Relaxed structures from a DFT study of cod adsorbed on Al/Ir-terminated IrAl(110)

They can include metastable forms and reference structures, such as a clean host or a free molecule. Learned potentials proposed many of the starting structures, and made any amorphous part.

A slab (Al32C8H12Ir32), relaxed in rev-vdW-DF2 with the first 32 atoms held:
84
Lattice="10.4141 0 0 -3.4714 9.8185 0 0 0 25" pbc="T T F"
Ir 0.868 1.227 6
Al 3.471 1.227 6
Ir 6.075 1.227 6
Al 8.678 1.227 6
Al 0 3.682 6
Ir 2.603 3.682 6
Al 5.207 3.682 6
Ir 7.81 3.682 6
Ir -0.868 6.136 6
Al 1.736 6.136 6
Ir 4.339 6.136 6
Al 6.943 6.136 6
Al -1.736 8.591 6
Ir 0.868 8.591 6
Al 3.471 8.591 6
Ir 6.075 8.591 6
Al 0 0 8.126
Ir 2.603 0 8.126
Al 5.207 0 8.126
Ir 7.81 0 8.126
Ir -0.868 2.455 8.126
Al 1.736 2.455 8.126
Ir 4.339 2.455 8.126
Al 6.943 2.455 8.126
Al -1.736 4.909 8.126
Ir 0.868 4.909 8.126
Al 3.471 4.909 8.126
Ir 6.075 4.909 8.126
Ir -2.603 7.364 8.126
Al 0 7.364 8.126
Ir 2.603 7.364 8.126
Al 5.207 7.364 8.126
Ir 0.875 1.225 10.187
Al 3.471 1.227 10.244
Ir 6.068 1.229 10.187
Al 8.678 1.227 10.249
Ir 2.607 3.679 10.19
Ir 7.768 3.712 10.227
Ir 4.378 6.105 10.226
Ir -0.907 6.168 10.226
Ir 0.865 8.594 10.19
Ir 6.118 8.561 10.227
Al 0.003 3.683 10.271
Al 5.203 3.679 10.324
Al 1.735 6.136 10.256
Al -1.732 8.593 10.324
Al 3.468 8.59 10.271
Al 6.943 6.136 10.351
Ir 7.831 0.009 12.258
Ir 2.646 0.057 12.278
Ir 4.296 2.397 12.278
Ir 9.526 2.446 12.258
Ir 0.87 4.931 12.268
Ir 2.601 7.342 12.268
Al 0.025 0.047 12.424
Al 6.917 2.407 12.423
Al -1.698 4.897 12.395
Al 5.169 7.375 12.394
Al 3.433 4.876 12.455
Ir 6.058 4.905 12.517
Ir -2.588 7.367 12.518
Al 0.038 7.397 12.456
Al 1.704 2.477 12.555
Al 1.767 9.796 12.555
H 8.79 4.042 14.639
C 6.667 4.283 14.558
C 7.214 7.988 14.559
H 5.091 8.23 14.637
H 6.46 3.204 14.658
C 5.476 5.075 14.659
C -2.009 7.196 14.661
H -2.993 9.067 14.658
H 4.578 4.453 14.777
H -1.112 7.818 14.779
C 8.002 4.569 15.219
C 5.878 7.702 15.218
C -1.903 5.976 15.572
C 5.367 6.296 15.569
H -0.83 5.84 15.789
H 4.294 6.432 15.783
H 7.991 4.005 16.173
H 5.888 8.266 16.172
H 5.819 5.986 16.529
H 8.056 6.286 16.53

A slab (Al32C8H12Ir32), relaxed in rev-vdW-DF2 with the first 32 atoms held:
84
Lattice="10.4141 0 0 -3.4714 9.8185 0 0 0 25" pbc="T T F"
Ir 0.868 1.227 6
Al 3.471 1.227 6
Ir 6.075 1.227 6
Al 8.678 1.227 6
Al 0 3.682 6
Ir 2.603 3.682 6
Al 5.207 3.682 6
Ir 7.81 3.682 6
Ir -0.868 6.136 6
Al 1.736 6.136 6
Ir 4.339 6.136 6
Al 6.943 6.136 6
Al -1.736 8.591 6
Ir 0.868 8.591 6
Al 3.471 8.591 6
Ir 6.075 8.591 6
Al 0 0 8.126
Ir 2.603 0 8.126
Al 5.207 0 8.126
Ir 7.81 0 8.126
Ir -0.868 2.455 8.126
Al 1.736 2.455 8.126
Ir 4.339 2.455 8.126
Al 6.943 2.455 8.126
Al -1.736 4.909 8.126
Ir 0.868 4.909 8.126
Al 3.471 4.909 8.126
Ir 6.075 4.909 8.126
Ir -2.603 7.364 8.126
Al 0 7.364 8.126
Ir 2.603 7.364 8.126
Al 5.207 7.364 8.126
Ir 0.912 1.199 10.23
Ir 6.073 1.231 10.194
Ir 2.607 3.682 10.197
Ir 7.813 3.68 10.192
Ir -0.872 6.137 10.198
Ir 4.337 6.138 10.192
Ir 0.823 8.62 10.229
Ir 6.076 8.587 10.193
Al 3.475 1.232 10.321
Al 8.682 1.229 10.268
Al 0.002 3.68 10.271
Al 5.214 3.692 10.263
Al 1.733 6.139 10.272
Al 6.936 6.126 10.263
Al -1.74 8.587 10.319
Al 3.467 8.589 10.268
Ir 7.81 -0.001 12.271
Ir -0.857 2.449 12.268
Ir 4.383 2.51 12.282
Ir 0.867 4.909 12.283
Ir 6.074 4.908 12.282
Ir 7.767 7.31 12.282
Ir 2.592 7.37 12.268
Al 5.237 0.026 12.431
Al 1.748 2.489 12.447
Al -0.011 7.331 12.45
Al 6.91 9.792 12.427
Ir 2.602 0 12.498
Al 6.974 2.468 12.54
Al 3.473 4.939 12.543
Al 8.675 4.88 12.543
Al 5.176 7.349 12.54
C 2.159 0.543 14.607
C -0.413 9.241 14.593
H 2.653 1.499 14.844
H -0.917 8.29 14.815
H 5.006 0.364 14.93
H 0.138 1.228 15.039
H -3.135 9.275 15.057
H 1.502 8.428 15.211
C 0.828 0.413 15.32
C 0.914 9.354 15.325
C 0.64 9.655 16.826
C 1.061 0.456 16.857
H 3.812 0.894 16.91
H 1.656 1.358 17.087
H 0.084 0.593 17.345
C -0.43 8.77 17.403
C -1.745 9.038 17.402
H 1.581 9.541 17.386
H -0.102 7.802 17.797
H -2.42 8.273 17.8
